Relaxed structures: Pm-3m SrTl(100) on Fm-3m NbN(100)

5 cells of SrTl(100) on 8 of NbN(100), with [02-1] along [001]; the film is strained by −2.3% and −2.3% in the plane and +2.4% along its normal. The learned potential PET-MAD placed the film on the substrate, for up to three pairs of terminations. DFT then relaxed up to 6 Å on each side of the interface, with the rest of the substrate held and the rest of the film rigid, and the same atoms of each slab alone.

The interface (48 N, 48 Nb, 15 Sr and 15 Tl atoms), relaxed in r2SCAN+rVV10:
126
Lattice="6.2286 6.2286 0 -6.2286 6.2286 0 0 0 38.4" pbc="T T F"
N -3.106 3.116 7.221
N 0.008 3.116 7.221
N -6.221 6.23 7.221
N -3.106 6.23 7.221
N 0.008 6.23 7.221
N 3.122 6.23 7.221
N -3.106 9.345 7.221
N 0.008 9.345 7.221
Nb -1.551 1.558 7.496
Nb -4.666 4.672 7.496
Nb -1.551 4.672 7.496
Nb 1.563 4.672 7.496
Nb -4.666 7.786 7.496
Nb -1.551 7.786 7.496
Nb 1.563 7.786 7.496
Nb -1.551 10.9 7.496
Nb 0.001 0.001 9.419
Nb -3.113 3.116 9.419
Nb 0.001 3.116 9.419
Nb 3.115 3.116 9.419
Nb -3.113 6.23 9.419
Nb 0.001 6.23 9.419
Nb 3.115 6.23 9.419
Nb 0.001 9.344 9.419
N -1.556 1.559 9.607
N 1.558 1.559 9.607
N -4.67 4.673 9.607
N -1.556 4.673 9.607
N 1.558 4.673 9.607
N 4.673 4.673 9.607
N -1.556 7.788 9.607
N 1.558 7.788 9.607
N 0 0 11.772
Nb -1.557 1.557 11.772
Nb 1.557 1.557 11.772
N -3.114 3.114 11.772
N 0 3.114 11.772
N 3.114 3.114 11.772
Nb -4.671 4.671 11.772
Nb -1.557 4.671 11.772
Nb 1.557 4.671 11.772
Nb 4.671 4.671 11.772
N -3.114 6.229 11.772
N 0 6.229 11.772
N 3.114 6.229 11.772
Nb -1.557 7.786 11.772
Nb 1.557 7.786 11.772
N 0 9.343 11.772
Nb 0.047 0.185 13.918
Nb 0.044 2.933 13.931
Nb -3.102 3.297 13.941
Nb 3.129 3.26 13.929
N -1.364 4.669 13.887
Nb -3.098 6.051 13.931
Nb 3.117 6.08 13.944
Nb 0.05 6.38 13.919
N -1.67 7.78 13.908
N 4.531 7.788 13.888
Nb 0.034 9.214 13.927
N -1.389 10.917 13.894
N 1.454 4.662 14.025
N -4.492 7.784 14.024
N 1.719 7.803 13.977
N 1.444 10.91 14.064
Nb -1.671 4.649 16.046
Nb -1.42 1.578 16.056
N 0.016 3.22 16.136
Nb 4.539 4.703 16.064
N -0.01 6.112 16.143
N 3.124 6.362 16.142
Nb -1.394 7.783 16.087
N 3.104 9.265 16.14
N -0.028 9.461 16.144
N -0.011 12.383 16.13
N -3.098 6.296 16.153
Nb 1.451 7.794 16.216
N -3.079 9.249 16.151
Nb 1.499 1.558 16.27
Nb -4.641 4.679 16.334
Nb 1.644 4.683 16.273
N -1.547 1.571 18.167
N -1.548 4.629 18.224
N 4.663 4.723 18.243
Nb 3.024 6.184 18.248
N -1.537 7.779 18.173
Nb 0.102 3.063 18.254
Nb 3.036 3.189 18.27
Nb -3.201 6.169 18.298
Nb 0.079 6.224 18.263
Nb -6.12 6.251 18.291
Nb 0.088 9.36 18.285
Nb 3.021 9.413 18.279
N -4.572 7.791 18.532
N 1.541 7.787 18.479
N 1.521 4.67 18.585
N 1.523 10.906 18.715
Tl -1.327 9.214 20.939
Tl -1.847 5.999 20.997
Tl 3.077 8.118 21.035
Tl -0.088 1.224 21.052
Tl 1.366 4.509 21.183
Sr 1.464 10.873 21.551
Sr 4.04 5.706 23.058
Sr 0.359 7.188 23.098
Sr -3.577 8.22 23.098
Sr -1.098 3.442 23.218
Tl 0.294 0.649 25.011
Tl -0.849 9.625 25.034
Tl 1.518 4.601 25.111
Tl -2.377 5.825 25.083
Tl 2.676 8.442 25.075
Sr -0.996 3.341 27.134
Sr 3.987 5.832 27.134
Sr 0.25 7.078 27.134
Sr -3.488 8.324 27.134
Sr 1.495 10.815 27.134
Tl 0.251 0.853 29.299
Tl 1.497 4.59 29.299
Tl -2.24 5.835 29.299
Tl 2.743 8.327 29.299
Tl -0.995 9.573 29.299
Sr -0.996 3.339 31.207
Sr 3.987 5.83 31.207
Sr 0.25 7.076 31.207
Sr -3.487 8.321 31.207
Sr 1.496 10.813 31.207

The slab of Fm-3m NbN(100) alone (48 N and 48 Nb atoms), relaxed in r2SCAN+rVV10:
96
Lattice="6.2286 6.2286 0 -6.2286 6.2286 0 0 0 25.6" pbc="T T F"
N -3.106 3.116 7.157
N 0.008 3.116 7.157
N -6.221 6.23 7.157
N -3.106 6.23 7.157
N 0.008 6.23 7.157
N 3.122 6.23 7.157
N -3.106 9.345 7.157
N 0.008 9.345 7.157
Nb -1.551 1.558 7.432
Nb -4.666 4.672 7.432
Nb -1.551 4.672 7.432
Nb 1.563 4.672 7.432
Nb -4.666 7.786 7.432
Nb -1.551 7.786 7.432
Nb 1.563 7.786 7.432
Nb -1.551 10.9 7.432
Nb 0.001 0.001 9.355
Nb -3.113 3.116 9.355
Nb 0.001 3.116 9.355
Nb 3.115 3.116 9.355
Nb -3.113 6.23 9.355
Nb 0.001 6.23 9.355
Nb 3.115 6.23 9.355
Nb 0.001 9.344 9.355
N -1.556 1.559 9.543
N 1.558 1.559 9.543
N -4.67 4.673 9.543
N -1.556 4.673 9.543
N 1.558 4.673 9.543
N 4.673 4.673 9.543
N -1.556 7.788 9.543
N 1.558 7.788 9.543
N 0 0 11.708
Nb -1.557 1.557 11.708
Nb 1.557 1.557 11.708
N -3.114 3.114 11.708
N 0 3.114 11.708
N 3.114 3.114 11.708
Nb -4.671 4.671 11.708
Nb -1.557 4.671 11.708
Nb 1.557 4.671 11.708
Nb 4.671 4.671 11.708
N -3.114 6.229 11.708
N 0 6.229 11.708
N 3.114 6.229 11.708
Nb -1.557 7.786 11.708
Nb 1.557 7.786 11.708
N 0 9.343 11.708
Nb 0.164 3.11 13.848
Nb -2.95 6.225 13.848
Nb 3.285 6.224 13.848
Nb 0.171 9.338 13.848
N -1.564 1.706 13.917
Nb 2.967 3.122 13.854
N -1.538 4.53 13.917
N -4.678 4.82 13.917
N 1.553 4.817 13.914
Nb -0.147 6.236 13.854
Nb 6.075 6.238 13.854
N -4.652 7.645 13.917
N 1.579 7.642 13.919
N -1.561 7.932 13.914
Nb 2.96 9.352 13.854
N -1.535 10.757 13.919
Nb 1.436 1.534 16.131
Nb -1.436 1.559 16.129
N 0.007 3.229 16.055
Nb -1.678 4.649 16.13
Nb 4.55 4.646 16.132
Nb -4.55 4.673 16.128
Nb 1.681 4.669 16.125
N -0.005 6.088 16.054
N -3.107 6.343 16.054
N 3.123 6.342 16.054
Nb -1.434 7.783 16.125
Nb 1.437 7.76 16.133
N -3.119 9.202 16.054
N 3.107 9.206 16.054
N 0.008 9.456 16.054
N -0.008 12.32 16.054
Nb 0.012 0.028 18.112
Nb -3.103 3.142 18.112
Nb 0.002 3.082 18.115
Nb 3.132 3.146 18.112
Nb -3.112 6.197 18.115
Nb 3.122 6.202 18.114
Nb 0.017 6.261 18.112
Nb 0.008 9.315 18.114
N -1.535 4.668 18.447
N 1.554 4.666 18.444
N -4.65 7.782 18.448
N -1.56 7.78 18.445
N 1.58 7.781 18.454
N 4.668 7.781 18.453
N -1.535 10.895 18.453
N 1.553 10.896 18.452

The strained slab of Pm-3m SrTl(100) alone (15 Sr and 15 Tl atoms), relaxed in r2SCAN+rVV10:
30
Lattice="6.2286 6.2286 0 -6.2286 6.2286 0 0 0 24" pbc="T T F"
Tl -1.883 5.606 6.803
Tl -1.209 10.125 6.829
Tl 0.063 0.855 6.979
Tl 1.69 4.857 6.968
Tl 3.151 8.386 6.987
Sr -4.611 4.694 8.908
Sr -3.385 8.394 8.912
Sr 0.331 7.273 8.963
Sr -0.831 3.46 9.204
Sr 4.069 5.978 9.322
Tl -2.165 5.996 11.025
Tl -0.863 9.648 11.046
Tl 0.481 0.939 11.058
Tl 1.593 4.7 11.082
Tl 2.757 8.523 11.063
Sr -0.886 3.47 13.166
Sr -4.623 4.715 13.166
Sr 4.097 5.961 13.166
Sr 0.36 7.207 13.166
Sr -3.377 8.453 13.166
Tl 0.362 0.981 15.332
Tl 1.607 4.719 15.332
Tl -2.13 5.964 15.332
Tl 2.853 8.456 15.332
Tl -0.884 9.701 15.332
Sr -0.885 3.467 17.24
Sr -4.622 4.713 17.24
Sr 4.098 5.959 17.24
Sr 0.36 7.205 17.24
Sr -3.377 8.45 17.24

The interface (48 N, 48 Nb, 15 Sr and 15 Tl atoms), relaxed in r2SCAN+rVV10:
126
Lattice="6.2286 6.2286 0 -6.2286 6.2286 0 0 0 38.4" pbc="T T F"
N -3.106 3.116 7.093
N 0.008 3.116 7.093
N -6.221 6.23 7.093
N -3.106 6.23 7.093
N 0.008 6.23 7.093
N 3.122 6.23 7.093
N -3.106 9.345 7.093
N 0.008 9.345 7.093
Nb -1.551 1.558 7.368
Nb -4.666 4.672 7.368
Nb -1.551 4.672 7.368
Nb 1.563 4.672 7.368
Nb -4.666 7.786 7.368
Nb -1.551 7.786 7.368
Nb 1.563 7.786 7.368
Nb -1.551 10.9 7.368
Nb 0.001 0.001 9.29
Nb -3.113 3.116 9.29
Nb 0.001 3.116 9.29
Nb 3.115 3.116 9.29
Nb -3.113 6.23 9.29
Nb 0.001 6.23 9.29
Nb 3.115 6.23 9.29
Nb 0.001 9.344 9.29
N -1.556 1.559 9.478
N 1.558 1.559 9.478
N -4.67 4.673 9.478
N -1.556 4.673 9.478
N 1.558 4.673 9.478
N 4.673 4.673 9.478
N -1.556 7.788 9.478
N 1.558 7.788 9.478
N 0 0 11.644
Nb -1.557 1.557 11.644
Nb 1.557 1.557 11.644
N -3.114 3.114 11.644
N 0 3.114 11.644
N 3.114 3.114 11.644
Nb -4.671 4.671 11.644
Nb -1.557 4.671 11.644
Nb 1.557 4.671 11.644
Nb 4.671 4.671 11.644
N -3.114 6.229 11.644
N 0 6.229 11.644
N 3.114 6.229 11.644
Nb -1.557 7.786 11.644
Nb 1.557 7.786 11.644
N 0 9.343 11.644
Nb -2.922 3.102 13.76
Nb -0.184 3.121 13.761
Nb 3.108 3.318 13.768
N -1.558 4.851 13.845
Nb 3.134 6.012 13.768
Nb -6.024 6.228 13.757
Nb -3.315 6.236 13.76
Nb -0.01 6.444 13.768
N 4.675 7.603 13.849
Nb 0.017 9.143 13.769
N 1.56 1.731 13.886
N 1.377 4.691 13.872
N -1.74 7.807 13.86
N 1.743 7.765 13.873
N 1.563 10.731 13.885
N -1.364 10.882 13.864
N -3.091 3.192 15.949
N 0.01 0.052 15.98
N -0.017 3.032 15.95
N -3.117 6.171 15.979
N 3.057 6.167 15.981
N 0.057 6.289 15.982
N -0.044 9.312 16.028
N -3.068 9.373 16.028
Nb 1.504 4.637 16.099
Nb -1.504 4.716 16.053
Nb 4.622 7.737 16.055
Nb -4.6 7.809 16.117
Nb -1.593 7.753 16.097
Nb 1.613 7.818 16.096
Nb -1.52 10.932 16.098
Nb 1.494 10.872 16.118
Nb -0.042 3.196 17.998
Nb 3.165 9.265 17.998
Nb 2.998 3.183 18.142
Nb -0.077 6.124 18.065
Nb -6.12 6.214 18.068
Nb -3.213 6.234 18.067
Nb 3.209 6.331 18.064
Nb 0.122 9.279 18.141
N -1.468 1.567 18.4
N -1.638 4.662 18.4
N -1.598 7.787 18.373
N -1.509 10.897 18.381
N 1.508 1.625 18.487
N 1.534 4.741 18.478
N 1.591 7.716 18.473
N 1.615 10.829 18.497
Sr 0.417 2.187 20.968
Sr -3.526 4.032 20.974
Sr 1.563 6.223 20.95
Sr -1.965 7.555 20.999
Sr -1.139 11.122 21.009
Tl 2.665 3.679 22.934
Tl -0.844 4.836 22.862
Tl 3.968 7.613 22.863
Tl 0.456 8.763 22.935
Tl -4.666 6.228 23.067
Sr -2.122 7.465 24.934
Sr -0.983 11.212 24.934
Sr 0.29 2.464 25.017
Sr -3.397 3.757 25.016
Sr 1.562 6.223 24.964
Tl 2.806 3.733 26.99
Tl -0.931 4.979 26.99
Tl -4.668 6.225 26.99
Tl 4.052 7.47 26.99
Tl 0.315 8.716 26.99
Sr 0.317 2.487 28.986
Sr -3.42 3.733 28.986
Sr 1.562 6.224 28.986
Sr -2.175 7.47 28.986
Sr -0.929 11.207 28.986
Tl 2.814 3.73 31.022
Tl -0.923 4.976 31.022
Tl -4.66 6.221 31.022
Tl 4.06 7.467 31.022
Tl 0.323 8.713 31.022

The strained slab of Pm-3m SrTl(100) alone (15 Sr and 15 Tl atoms), relaxed in r2SCAN+rVV10:
30
Lattice="6.2286 6.2286 0 -6.2286 6.2286 0 0 0 24" pbc="T T F"
Sr 0.465 2.355 6.949
Sr -3.275 3.602 6.959
Sr 1.714 6.093 6.962
Sr -2.024 7.336 6.958
Sr -0.783 11.074 6.962
Tl 2.953 3.597 8.828
Tl -0.779 4.843 8.827
Tl -4.519 6.098 8.828
Tl 4.207 7.343 8.829
Tl 0.464 8.584 8.831
Sr 0.463 2.354 10.975
Sr -3.275 3.6 10.974
Sr 1.71 6.09 10.973
Sr -2.028 7.335 10.975
Sr -0.784 11.074 10.974
Tl 2.953 3.599 13.1
Tl -0.784 4.845 13.1
Tl -4.521 6.091 13.1
Tl 4.199 7.337 13.1
Tl 0.461 8.582 13.1
Sr 0.463 2.353 15.096
Sr -3.274 3.599 15.096
Sr 1.709 6.09 15.096
Sr -2.028 7.336 15.096
Sr -0.782 11.073 15.096
Tl 2.961 3.596 17.132
Tl -0.776 4.842 17.132
Tl -4.514 6.088 17.132
Tl 4.206 7.333 17.132
Tl 0.469 8.579 17.132
